Relaxed structures from a DFT study of interstitial H in amorphous In-Ga-Zn oxide (In:Ga:Zn = 10:1:1)

They can include metastable forms and reference structures, such as a clean host or a free molecule. Learned potentials proposed many of the starting structures, and made any amorphous part.

A periodic cell (Ga6HIn60O105Zn6, net moment 1 μB), relaxed in r2SCAN:
178
Lattice="13.4252 0 0 0 13.4252 0 0 0 13.4252" pbc="T T T"
O 6.332 10.379 0.028
O 5.812 0.323 0.228
In 10.36 3.302 0.181
O 11.508 12.376 0.182
O 12.351 3.92 0.294
In 0.389 2.399 0.575
O 1.871 0.419 0.715
In 8.996 6.088 0.732
O 0.78 6.294 0.665
O 9.93 1.38 0.819
O 3.216 9.29 0.938
O 10.957 6.912 1.022
In 2.628 7.182 1.055
In 3.935 13.248 1.181
In 6.172 2.264 1.306
O 0.96 11.067 1.404
In 7.21 12.656 1.456
O 3.805 5.49 1.633
In 12.363 10.626 1.595
O 4.156 1.957 1.708
In 5.811 5.951 1.743
O 10.445 9.749 1.663
O 9.34 4.269 1.77
In 12.816 5.232 1.813
In 2.978 3.611 1.91
In 5.409 9.87 1.935
In 11.093 0.199 2.022
O 12.937 1.326 2.161
O 0.961 3.703 2.284
O 5.391 11.998 2.337
O 7.17 1.062 2.616
O 6.227 4.018 2.603
O 7.851 6.369 2.637
O 9.011 12.45 2.559
In 0.903 13.13 2.615
O 5.504 7.789 2.669
In 11.134 7.942 2.846
In 2.213 10.037 2.8
O 7.355 9.762 2.866
O 2.787 12.21 2.867
O 2.22 7.747 3.03
O 12.819 9.139 3.034
O 12.356 12.25 2.975
In 9.27 10.5 3.31
O 12.538 6.452 3.418
Ga 7.433 8.006 3.429
In 8.173 4.39 3.462
O 11.788 3.8 3.673
O 4.197 9.891 3.738
O 1.684 1.217 3.917
In 8.539 0.634 4.021
In 0.141 2.642 4.008
O 9.427 8.389 3.975
O 10.603 0.871 4.081
Zn 5.204 4.154 4.295
O 3.438 3.43 4.355
In 0.516 7.924 4.394
In 3.83 7.872 4.415
In 4.15 11.994 4.434
Zn 10.704 2.695 4.823
O 8.696 2.806 4.822
O 1.656 9.652 4.767
O 4.636 0.638 4.941
O 10.274 11.328 4.929
Ga 3.127 1.684 4.961
O 4.405 5.852 4.967
In 11.748 12.786 5.114
O 0.623 4.365 5.169
In 12.113 5.328 5.204
O 6.994 7.71 5.205
O 6.857 4.652 5.309
O 0.255 12.295 5.379
In 2.478 5.034 5.649
O 2.083 7.128 5.776
O 7.979 13.227 5.799
O 12.71 1.392 5.853
O 12.615 7.264 5.857
O 10.048 6.227 6.014
O 5.475 11.473 5.955
In 9.014 7.987 6.107
O 8.167 9.879 6.209
In 6.18 9.534 6.339
O 2.772 12.171 6.274
In 6.058 0.225 6.44
Ga 7.777 3.409 6.378
O 11.144 3.833 6.442
In 5.877 6.305 6.447
O 4.558 8.186 6.428
In 1.131 10.695 6.431
O 2.262 1.84 6.605
In 9.107 11.618 6.636
In 0.981 0.217 6.818
O 6.661 2.157 7.144
O 12.905 9.673 7.243
Ga 12.049 8.095 7.37
O 10.959 12.431 7.429
In 12.259 2.524 7.58
In 2.715 7.833 7.649
O 8.583 4.27 7.759
O 2.709 5.102 7.755
O 10.274 8.672 7.76
In 4.007 11.345 7.77
In 10.441 5.346 7.889
O 7.057 7.388 7.886
O 2.43 9.87 8.047
O 0.163 4.059 8.052
O 5.684 4.865 8.204
O 0.484 12.059 8.184
Zn 12.151 11.118 8.305
O 5.319 13.011 8.262
In 1.935 3.016 8.358
O 5.727 10.136 8.376
O 12.108 6.671 8.56
O 8.409 11.957 8.601
O 0.344 1.486 8.812
O 10.82 1.658 8.905
H 10.649 10.489 8.938
O 3.798 2.398 8.969
In 5.921 2.827 9.011
In 7.558 5.645 9.075
In 0.475 5.691 9.19
O 4.13 7.301 9.22
Zn 6.608 11.768 9.189
In 9.912 13.201 9.193
In 3.965 5.192 9.478
O 1.409 7.546 9.454
O 11.001 4.233 9.643
O 9.406 6.516 9.572
In 5.999 8.414 9.551
O 3.25 11.979 9.684
In 4.041 0.45 9.822
In 9.695 8.665 9.803
In 1.413 11.042 9.794
O 12.804 10.251 10.078
In 9.51 2.849 10.221
O 7.597 3.741 10.194
O 5.846 1.286 10.373
O 2.035 4.483 10.38
In 12.435 1.426 10.479
O 7.774 9.07 10.598
O 8.777 0.826 10.737
O 6.457 6.478 10.707
O 11.369 12.974 10.742
In 3.115 8.058 10.918
O 4.754 4.033 11.038
In 10.962 5.794 11.019
In 13.22 8.339 11.013
O 6.377 11.833 11.125
O 13.15 6.124 11.208
O 11.119 7.891 11.207
O 4.777 9.298 11.171
O 1.649 9.438 11.394
O 2.962 1.098 11.47
Zn 3.178 3.005 11.586
O 10.023 10.325 11.69
O 10.86 2.227 11.758
In 12.095 11.311 11.828
O 0.895 12.022 11.775
In 6.96 0.607 11.903
In 6.588 4.397 11.937
Zn 7.392 7.451 12.006
O 0.179 1.421 12.149
In 8.007 10.667 12.102
Ga 5.08 10.87 12.111
Ga 1.594 0.236 12.3
In 1.331 5.283 12.34
O 9.645 4.936 12.405
O 2.925 6.697 12.409
In 10.114 0.243 12.476
O 7.135 2.652 12.939
O 3.702 11.792 12.92
O 12.586 9.563 12.977
O 8.312 12.611 12.991
In 1.988 10.603 13.097
O 2.13 3.515 13.208
In 10.59 8.721 13.157
O 8.622 8.017 13.26
O 6.883 5.83 13.407

A periodic cell (Ga6HIn60O105Zn6, net moment 1 μB), relaxed in HSE06:
178
Lattice="13.4252 0 0 0 13.4252 0 0 0 13.4252" pbc="T T T"
O 5.808 0.342 0.242
In 10.37 3.243 0.248
O 11.428 12.444 0.157
O 12.308 3.979 0.287
In 0.341 2.474 0.427
O 0.844 6.356 0.52
O 1.954 0.378 0.668
In 9.021 6.019 0.719
O 9.895 1.353 0.872
O 3.21 9.28 0.88
In 2.69 7.216 0.961
O 11.018 6.832 1.147
In 3.958 13.19 1.139
In 6.168 2.282 1.279
In 3.013 3.645 1.472
O 3.853 5.504 1.478
O 1.005 11.027 1.45
In 7.229 12.74 1.509
In 12.815 5.447 1.638
O 4.157 2.003 1.654
O 9.363 4.237 1.783
In 5.852 5.899 1.77
O 10.463 9.671 1.806
In 12.424 10.524 1.757
In 5.472 9.837 1.908
In 11.19 0.19 1.966
O 13.032 1.317 2.021
O 1.044 3.778 2.046
O 5.445 11.952 2.256
In 0.994 13.124 2.532
O 7.198 1.147 2.632
O 6.25 3.983 2.616
O 7.897 6.309 2.635
O 5.551 7.748 2.638
O 8.96 12.431 2.618
O 7.402 9.679 2.82
In 2.307 10.031 2.799
O 2.867 12.208 2.842
O 2.29 7.742 2.965
In 11.09 7.845 3.003
O 12.444 12.245 2.964
O 12.759 9.01 3.155
In 9.243 10.481 3.314
Ga 7.488 7.941 3.417
In 8.208 4.298 3.464
O 12.566 6.341 3.472
In 0.329 2.686 3.701
O 4.261 9.85 3.71
O 11.927 3.619 3.821
O 1.719 1.207 3.896
In 8.608 0.695 3.994
O 10.67 0.783 3.985
O 9.392 8.306 4.091
Zn 5.281 3.981 4.344
In 3.961 7.804 4.313
In 0.634 7.851 4.357
In 4.22 11.969 4.42
O 1.537 9.693 4.698
O 4.569 5.819 4.846
O 8.872 2.813 4.894
O 10.22 11.263 4.947
O 4.584 0.585 5.019
Zn 10.905 2.511 5.005
O 3.668 3.272 4.962
O 0.957 4.221 5.004
In 11.684 12.692 5.06
Ga 3.033 1.555 5.163
In 12.538 5.099 5.235
O 6.994 7.736 5.191
O 6.966 4.622 5.273
O 0.187 12.476 5.501
In 2.698 5.029 5.636
O 2.309 7.124 5.662
O 5.754 11.583 5.746
O 8.044 13.406 5.817
O 13.126 6.933 6.004
O 2.912 11.833 6.116
O 12.212 1.467 6.208
In 8.804 8.113 6.237
In 6.1 9.648 6.266
In 6.081 0.261 6.425
Ga 7.875 3.439 6.407
In 5.951 6.287 6.407
O 4.639 8.18 6.369
O 8.102 9.972 6.361
In 1.066 10.771 6.374
O 11.149 4.221 6.525
In 9.031 11.752 6.604
O 2.053 1.547 6.745
O 10.491 7.212 6.724
O 12.705 9.657 6.974
In 0.408 0.345 7.114
Ga 12.168 7.963 7.145
O 6.766 2.197 7.202
In 2.789 7.897 7.538
O 10.85 12.395 7.495
O 8.617 4.619 7.597
O 2.712 5.077 7.726
In 11.996 2.796 7.835
In 3.902 11.307 7.807
O 0.18 4.111 7.872
O 7.164 7.424 7.856
In 10.475 5.571 8.017
O 2.291 9.848 8.035
In 1.922 3.008 8.232
O 5.722 4.917 8.151
O 0.364 11.983 8.196
O 5.252 12.967 8.187
O 5.648 10.151 8.327
Zn 11.944 10.917 8.261
O 10.084 9.737 8.602
O 8.345 11.951 8.632
H 9.377 10.411 8.661
O 12.266 7.017 8.753
O 0.157 1.615 8.907
O 3.765 2.388 8.911
O 10.654 1.692 9.016
In 5.894 2.859 9.01
In 0.579 5.665 9.059
In 7.583 5.704 9.096
O 4.162 7.34 9.14
Zn 6.529 11.782 9.191
In 9.836 13.213 9.214
O 1.503 7.496 9.345
In 3.997 5.255 9.395
In 5.996 8.442 9.517
O 11.024 4.249 9.608
O 3.124 12.006 9.632
In 4.007 0.436 9.725
O 9.464 6.563 9.702
In 1.296 11.038 9.805
O 7.632 3.776 10.14
O 12.673 10.216 10.071
O 5.833 1.24 10.284
O 2.089 4.487 10.262
In 9.661 8.623 10.273
In 9.489 2.867 10.374
In 13.153 8.209 10.512
In 12.354 1.308 10.559
O 6.455 6.476 10.7
O 7.643 9.045 10.748
O 8.733 0.819 10.838
In 3.064 8.099 10.823
O 11.277 12.9 10.759
O 4.801 4.006 10.876
O 4.691 9.337 11.04
In 11.058 5.715 11.132
O 13.203 5.994 11.062
O 6.318 11.824 11.145
Zn 3.157 2.973 11.322
O 1.52 9.381 11.332
O 2.95 1.062 11.384
O 11.245 7.798 11.421
O 10.866 2.194 11.822
O 9.951 10.225 11.824
O 0.851 11.992 11.776
In 6.874 0.596 11.881
In 6.559 4.435 11.881
In 12.045 11.262 11.886
O 0.196 1.355 12.137
Zn 7.256 7.491 12.124
Ga 5.013 10.814 12.087
In 1.417 5.35 12.191
In 7.933 10.676 12.163
Ga 1.632 0.186 12.276
O 3.009 6.711 12.301
O 9.679 4.829 12.404
In 10.023 0.211 12.518
O 7.042 2.681 12.881
O 3.641 11.733 12.889
O 2.107 3.517 12.967
O 8.231 12.581 13.038
In 1.898 10.529 13.067
O 8.758 7.867 13.207
O 12.528 9.711 13.209
In 10.677 8.687 13.314
O 6.875 5.828 13.396
O 6.25 10.151 13.368

A periodic cell (Ga6HIn60O105Zn6, charge -1), relaxed in r2SCAN:
178
Lattice="13.4252 0 0 0 13.4252 0 0 0 13.4252" pbc="T T T"
O 6.317 10.4 0.045
O 5.785 0.346 0.228
In 10.365 3.316 0.161
O 11.571 12.435 0.209
O 12.365 3.909 0.282
In 0.399 2.39 0.584
O 1.872 0.435 0.733
In 9.007 6.092 0.732
O 0.787 6.301 0.656
O 9.95 1.399 0.827
O 3.202 9.291 0.944
O 10.979 6.912 1.002
In 2.638 7.184 1.048
In 3.929 13.257 1.199
In 6.167 2.288 1.297
O 0.972 11.088 1.412
In 7.194 12.675 1.454
O 3.816 5.493 1.631
In 12.377 10.646 1.592
O 4.157 1.975 1.728
In 5.824 5.951 1.739
O 10.479 9.753 1.685
O 9.36 4.281 1.77
In 12.816 5.236 1.781
In 2.974 3.624 1.903
In 5.402 9.883 1.937
In 11.112 0.214 2.033
O 12.956 1.33 2.186
O 0.963 3.711 2.286
O 5.389 12.011 2.349
O 9.012 12.462 2.536
O 7.169 1.083 2.593
O 6.25 4.026 2.609
O 7.853 6.376 2.634
In 0.906 13.124 2.65
O 5.51 7.794 2.659
In 11.173 7.953 2.819
In 2.198 10.036 2.808
O 7.351 9.775 2.865
O 2.793 12.212 2.887
O 2.238 7.729 3.031
O 12.877 9.131 3.006
O 12.358 12.25 2.991
In 9.272 10.513 3.289
O 12.549 6.439 3.388
Ga 7.415 8.015 3.41
In 8.205 4.424 3.481
O 11.784 3.764 3.663
O 4.188 9.891 3.728
O 1.699 1.219 3.936
O 9.439 8.39 3.908
In 8.545 0.653 3.987
In 0.15 2.639 4.013
O 10.61 0.859 4.097
Zn 5.207 4.156 4.284
O 3.447 3.426 4.38
In 0.539 7.895 4.38
In 3.834 7.88 4.425
In 4.16 11.98 4.455
Zn 10.707 2.675 4.842
O 8.697 2.808 4.813
O 1.669 9.63 4.782
O 10.276 11.312 4.915
O 4.652 0.623 4.96
Ga 3.147 1.675 4.978
O 4.406 5.855 4.961
In 11.745 12.767 5.146
O 0.618 4.362 5.17
In 12.078 5.302 5.16
O 7.017 7.686 5.195
O 6.847 4.648 5.309
O 0.265 12.276 5.358
In 2.478 5.026 5.653
O 7.957 13.191 5.712
O 10.019 6.082 5.83
O 2.094 7.119 5.786
O 12.627 7.224 5.811
O 12.726 1.365 5.872
In 9.075 7.934 5.978
O 5.477 11.434 5.982
O 8.195 9.843 6.22
O 2.775 12.154 6.267
Ga 7.772 3.406 6.367
In 5.875 6.3 6.446
O 4.566 8.189 6.428
In 6.221 9.501 6.409
In 1.124 10.683 6.441
In 6.088 0.195 6.455
O 11.158 3.788 6.452
O 2.28 1.821 6.623
In 9.09 11.612 6.614
In 0.995 0.196 6.811
O 6.681 2.141 7.146
Ga 12.077 8.051 7.32
O 12.927 9.634 7.273
O 10.937 12.374 7.434
In 12.271 2.502 7.598
O 10.299 8.496 7.557
O 8.567 4.302 7.73
In 2.725 7.828 7.658
O 2.715 5.089 7.756
In 10.426 5.358 7.816
In 4.002 11.335 7.776
O 6.992 7.404 7.906
O 0.171 4.04 8.071
O 2.44 9.862 8.053
O 5.684 4.852 8.207
O 0.495 12.051 8.166
Zn 12.109 11.053 8.318
O 5.269 13.026 8.254
In 1.936 3.003 8.366
O 5.731 10.146 8.419
O 12.114 6.623 8.516
O 8.274 12.193 8.465
O 0.358 1.472 8.837
O 10.833 1.637 8.917
O 3.8 2.417 8.996
In 5.933 2.818 9.006
In 7.557 5.657 9.063
In 0.471 5.688 9.192
O 4.142 7.293 9.237
Zn 6.581 11.805 9.209
In 9.91 13.17 9.188
H 10.291 10.434 9.302
O 1.416 7.536 9.441
In 3.965 5.181 9.48
O 9.398 6.57 9.501
O 10.951 4.26 9.613
In 6.007 8.425 9.599
In 9.712 8.735 9.625
O 3.245 11.972 9.702
In 4.025 0.453 9.825
In 1.393 11.053 9.796
O 12.806 10.271 10.095
In 9.521 2.837 10.217
O 7.605 3.74 10.179
O 5.847 1.274 10.362
O 2.029 4.488 10.389
In 12.438 1.401 10.491
O 7.802 9.074 10.633
O 8.786 0.823 10.748
O 6.494 6.468 10.726
O 11.358 12.968 10.755
In 3.103 8.055 10.913
In 10.924 5.852 10.956
In 13.194 8.368 11.033
O 4.756 4.045 11.055
O 6.373 11.835 11.139
O 13.129 6.153 11.202
O 11.075 7.953 11.167
O 4.766 9.297 11.196
O 1.651 9.436 11.394
O 2.972 1.103 11.488
Zn 3.183 3.011 11.596
O 10.868 2.228 11.759
O 0.899 12.03 11.788
In 6.959 0.629 11.908
In 6.604 4.419 11.923
In 12.08 11.312 11.851
Zn 7.464 7.468 11.983
O 10.034 10.456 12
In 8.005 10.677 12.139
Ga 5.069 10.879 12.118
O 0.194 1.426 12.154
Ga 1.603 0.235 12.316
In 1.318 5.292 12.328
O 9.654 4.96 12.386
O 2.928 6.692 12.406
In 10.112 0.234 12.494
O 7.134 2.666 12.93
O 3.691 11.794 12.937
O 12.618 9.557 12.985
O 8.281 12.661 13.005
In 1.976 10.598 13.096
O 2.129 3.526 13.21
In 10.584 8.736 13.158
O 8.618 8.019 13.309
O 6.898 5.82 13.415

A periodic cell (Ga6HIn60O105Zn6, charge -1), relaxed in HSE06:
178
Lattice="13.4252 0 0 0 13.4252 0 0 0 13.4252" pbc="T T T"
O 6.288 10.296 0.016
O 5.779 0.374 0.233
In 10.386 3.332 0.166
O 11.56 12.454 0.207
O 12.375 3.887 0.35
In 0.393 2.367 0.565
O 1.91 0.435 0.713
In 9.012 6.091 0.727
O 0.803 6.206 0.699
O 9.984 1.413 0.826
O 3.09 9.263 0.907
O 10.94 6.965 0.996
In 2.602 7.186 1.032
In 3.951 13.234 1.185
In 6.156 2.314 1.288
O 0.977 11.112 1.406
In 7.221 12.752 1.461
O 3.843 5.522 1.552
In 12.4 10.647 1.602
O 4.155 2.009 1.712
In 2.997 3.662 1.666
In 5.843 5.979 1.742
O 10.509 9.784 1.705
O 9.358 4.28 1.763
In 12.892 5.139 1.884
In 11.159 0.233 2.014
In 5.5 9.904 1.971
O 13.006 1.32 2.179
O 1.051 3.649 2.28
O 5.446 12.015 2.308
O 9.011 12.481 2.542
O 7.218 1.154 2.574
O 6.227 4.046 2.599
O 7.874 6.366 2.644
In 0.955 13.136 2.62
O 5.56 7.811 2.669
In 11.199 7.948 2.799
In 2.22 10.03 2.771
O 7.407 9.764 2.899
O 2.831 12.216 2.87
O 2.268 7.707 3.033
O 12.901 9.109 2.981
O 12.395 12.268 2.985
In 9.305 10.538 3.281
In 8.18 4.396 3.45
O 12.552 6.434 3.399
Ga 7.473 8.002 3.434
O 11.884 3.762 3.667
O 4.196 9.895 3.677
O 9.494 8.411 3.915
In 8.569 0.671 3.977
O 1.702 1.169 4.013
In 0.232 2.636 4.037
O 10.629 0.875 4.06
Zn 5.206 4.129 4.293
In 0.574 7.895 4.363
In 3.865 7.885 4.406
In 4.131 11.948 4.493
O 3.509 3.382 4.636
O 1.663 9.648 4.736
Zn 10.748 2.692 4.822
O 8.728 2.825 4.804
O 4.451 5.875 4.928
O 10.259 11.354 4.922
O 4.648 0.568 4.997
Ga 3.151 1.626 5.071
In 11.745 12.777 5.094
O 0.672 4.367 5.166
In 12.141 5.307 5.192
O 7.103 7.687 5.223
O 6.869 4.641 5.289
O 0.213 12.249 5.437
In 2.532 5.032 5.662
O 7.956 13.197 5.675
O 2.158 7.124 5.777
O 12.744 7.202 5.842
O 12.693 1.363 5.902
O 10.121 6.147 5.867
In 9.155 7.98 5.976
O 5.491 11.402 5.98
O 2.777 12.088 6.245
O 8.224 9.846 6.309
Ga 7.778 3.406 6.357
O 11.177 3.803 6.443
In 5.916 6.306 6.412
O 4.606 8.2 6.393
In 1.143 10.659 6.432
In 6.111 0.172 6.462
In 6.255 9.495 6.45
In 9.079 11.643 6.627
O 2.264 1.709 6.71
In 0.914 0.177 6.856
O 6.697 2.135 7.14
Ga 12.115 8.034 7.32
O 12.968 9.617 7.28
O 10.898 12.342 7.506
In 12.236 2.506 7.622
In 2.754 7.843 7.637
O 10.357 8.53 7.567
O 8.557 4.346 7.696
O 2.707 5.027 7.751
In 10.423 5.364 7.816
In 3.999 11.324 7.775
O 6.944 7.396 7.931
O 2.452 9.855 8.044
O 0.149 4.026 8.1
O 5.684 4.834 8.19
O 0.508 12.037 8.193
O 5.244 13.02 8.235
Zn 12.139 11.055 8.284
In 1.91 2.992 8.35
O 5.722 10.141 8.436
O 8.211 12.31 8.425
O 12.112 6.61 8.518
O 0.298 1.473 8.86
O 10.795 1.646 8.933
O 3.772 2.433 9.026
In 5.926 2.811 8.988
In 7.54 5.654 9.057
In 0.468 5.695 9.181
O 4.133 7.274 9.224
Zn 6.564 11.809 9.217
In 9.87 13.185 9.207
In 3.958 5.171 9.439
O 1.433 7.52 9.378
H 10.041 10.444 9.391
O 9.378 6.582 9.479
O 10.908 4.279 9.619
In 5.976 8.413 9.613
In 9.664 8.717 9.614
O 3.218 11.984 9.674
In 4.009 0.451 9.797
In 1.379 11.049 9.807
O 12.753 10.287 10.101
In 9.51 2.847 10.242
O 7.596 3.737 10.168
O 5.835 1.26 10.333
O 2 4.511 10.38
In 12.406 1.384 10.509
O 6.499 6.443 10.733
O 7.75 9.054 10.668
O 8.77 0.842 10.783
O 11.309 12.973 10.775
In 10.903 5.878 10.94
In 3.043 8.042 10.866
O 4.729 4.073 11.035
In 13.13 8.403 11.055
O 13.113 6.203 11.19
O 11.027 7.967 11.175
O 4.698 9.278 11.165
O 6.351 11.808 11.153
O 1.604 9.433 11.363
O 2.951 1.093 11.452
Zn 3.142 3.011 11.487
O 10.863 2.238 11.764
O 0.894 12.022 11.786
In 6.928 0.654 11.904
In 6.567 4.441 11.898
In 12.029 11.316 11.858
Zn 7.425 7.484 12.007
O 9.993 10.483 12.076
In 7.971 10.68 12.145
Ga 5.046 10.829 12.115
O 0.179 1.395 12.158
Ga 1.606 0.224 12.302
In 1.281 5.314 12.303
O 9.694 4.971 12.398
O 2.846 6.725 12.384
In 10.082 0.242 12.508
O 7.066 2.688 12.906
O 3.686 11.759 12.941
O 12.587 9.57 12.977
O 8.243 12.681 13.005
O 2.085 3.52 13.128
In 1.95 10.59 13.075
In 10.541 8.752 13.179
O 8.595 8.009 13.333
O 6.897 5.803 13.42

A periodic cell (Ga6In60O105Zn6), relaxed in r2SCAN:
177
Lattice="13.4252 0 0 0 13.4252 0 0 0 13.4252" pbc="T T T"
O 6.324 10.348 0.014
O 5.82 0.312 0.232
In 10.36 3.294 0.18
O 11.491 12.361 0.171
O 12.348 3.915 0.3
In 0.389 2.396 0.571
O 1.868 0.413 0.707
In 9 6.082 0.733
O 0.776 6.276 0.666
O 9.925 1.372 0.815
O 3.196 9.277 0.914
O 10.961 6.901 1.038
In 2.621 7.173 1.044
In 3.935 13.235 1.169
In 6.174 2.253 1.31
O 0.958 11.063 1.399
In 7.226 12.657 1.462
O 3.811 5.486 1.616
In 12.359 10.617 1.589
O 4.156 1.947 1.7
In 5.816 5.951 1.747
O 10.439 9.739 1.667
O 9.341 4.259 1.768
In 12.811 5.228 1.824
In 2.984 3.608 1.895
In 5.438 9.859 1.936
In 11.091 0.191 2.016
O 12.938 1.318 2.158
O 0.967 3.693 2.276
O 5.407 11.989 2.332
O 7.189 1.062 2.622
O 6.228 4.012 2.598
O 7.861 6.361 2.642
O 9.018 12.441 2.573
In 0.907 13.119 2.606
O 5.512 7.782 2.676
In 2.228 10.029 2.78
In 11.129 7.936 2.862
O 7.374 9.745 2.868
O 2.798 12.207 2.85
O 2.221 7.741 3.021
O 12.81 9.138 3.043
O 12.354 12.243 2.967
In 9.28 10.492 3.333
O 12.543 6.452 3.435
In 8.172 4.371 3.456
Ga 7.467 7.995 3.451
O 11.801 3.806 3.674
O 4.209 9.886 3.724
O 1.686 1.201 3.922
In 8.545 0.616 4.043
In 0.148 2.634 3.997
O 9.436 8.385 4.009
O 10.608 0.872 4.075
O 3.447 3.425 4.336
Zn 5.214 4.145 4.294
In 0.517 7.931 4.402
In 3.839 7.862 4.397
In 4.166 11.995 4.416
O 1.673 9.652 4.748
Zn 10.708 2.7 4.811
O 8.702 2.797 4.828
O 4.653 0.642 4.93
Ga 3.139 1.682 4.948
O 10.282 11.334 4.947
O 4.417 5.843 4.96
In 11.756 12.786 5.102
O 0.643 4.351 5.156
In 12.149 5.325 5.224
O 7.002 7.708 5.217
O 6.868 4.644 5.307
O 0.264 12.297 5.365
In 2.493 5.027 5.638
O 2.096 7.121 5.757
O 8.005 13.225 5.839
O 12.707 1.387 5.854
O 12.653 7.248 5.897
O 5.489 11.48 5.94
O 10.081 6.299 6.089
In 9.01 8.019 6.188
O 8.155 9.895 6.176
O 2.799 12.172 6.247
In 6.168 9.537 6.318
In 6.066 0.221 6.438
Ga 7.782 3.403 6.384
O 11.141 3.845 6.434
In 5.887 6.303 6.442
O 4.562 8.177 6.416
In 1.164 10.703 6.408
O 2.272 1.853 6.593
In 9.128 11.593 6.674
In 1.001 0.228 6.789
O 6.659 2.156 7.148
O 12.937 9.663 7.193
Ga 12.025 8.116 7.378
O 10.953 12.381 7.489
In 12.25 2.525 7.576
In 2.714 7.832 7.629
O 2.716 5.096 7.744
O 8.591 4.265 7.763
O 10.304 8.838 7.844
In 4.011 11.346 7.767
In 10.449 5.345 7.908
O 7.078 7.388 7.885
O 0.158 4.074 8.014
O 2.44 9.867 8.034
O 5.686 4.867 8.198
Zn 12.213 11.121 8.224
O 0.559 12.083 8.16
O 5.332 13.002 8.262
In 1.93 3.023 8.353
O 5.728 10.128 8.361
O 12.096 6.711 8.595
O 8.439 11.877 8.659
O 0.333 1.51 8.816
O 10.805 1.657 8.897
O 3.79 2.384 8.963
In 5.91 2.825 9.013
In 7.559 5.64 9.078
In 0.466 5.689 9.174
O 4.121 7.301 9.21
Zn 6.614 11.753 9.187
In 9.905 13.196 9.2
O 1.4 7.545 9.431
In 3.964 5.195 9.471
In 5.987 8.407 9.544
O 11.012 4.225 9.646
O 9.407 6.512 9.58
O 3.265 11.96 9.692
In 4.04 0.437 9.82
In 9.682 8.659 9.845
In 1.406 11.048 9.783
O 12.741 10.258 10.02
In 9.503 2.846 10.214
O 7.593 3.737 10.194
O 5.839 1.283 10.374
O 2.03 4.474 10.361
In 12.427 1.433 10.476
O 7.743 9.048 10.612
O 8.769 0.822 10.739
O 6.446 6.465 10.706
O 11.364 12.979 10.744
In 3.094 8.06 10.905
In 13.198 8.338 10.928
O 4.751 4.024 11.023
In 10.969 5.781 11.029
O 6.366 11.827 11.124
O 13.153 6.113 11.192
O 11.124 7.872 11.228
O 4.755 9.296 11.155
O 1.616 9.439 11.364
O 2.952 1.09 11.462
Zn 3.17 2.997 11.568
O 10.008 10.294 11.604
O 10.852 2.227 11.753
In 12.084 11.303 11.804
O 0.884 12.016 11.76
In 6.954 0.597 11.9
In 6.579 4.394 11.936
Zn 7.377 7.446 12.011
In 7.998 10.659 12.085
Ga 5.067 10.858 12.105
O 0.168 1.414 12.15
Ga 1.584 0.229 12.293
In 1.321 5.276 12.331
O 9.646 4.929 12.408
O 2.909 6.693 12.391
In 10.11 0.239 12.472
O 7.125 2.649 12.938
O 3.689 11.78 12.916
O 12.571 9.58 12.974
O 8.315 12.592 12.989
In 1.968 10.59 13.081
O 2.129 3.51 13.194
O 8.635 8.005 13.249
In 10.599 8.712 13.162
O 6.883 5.83 13.406
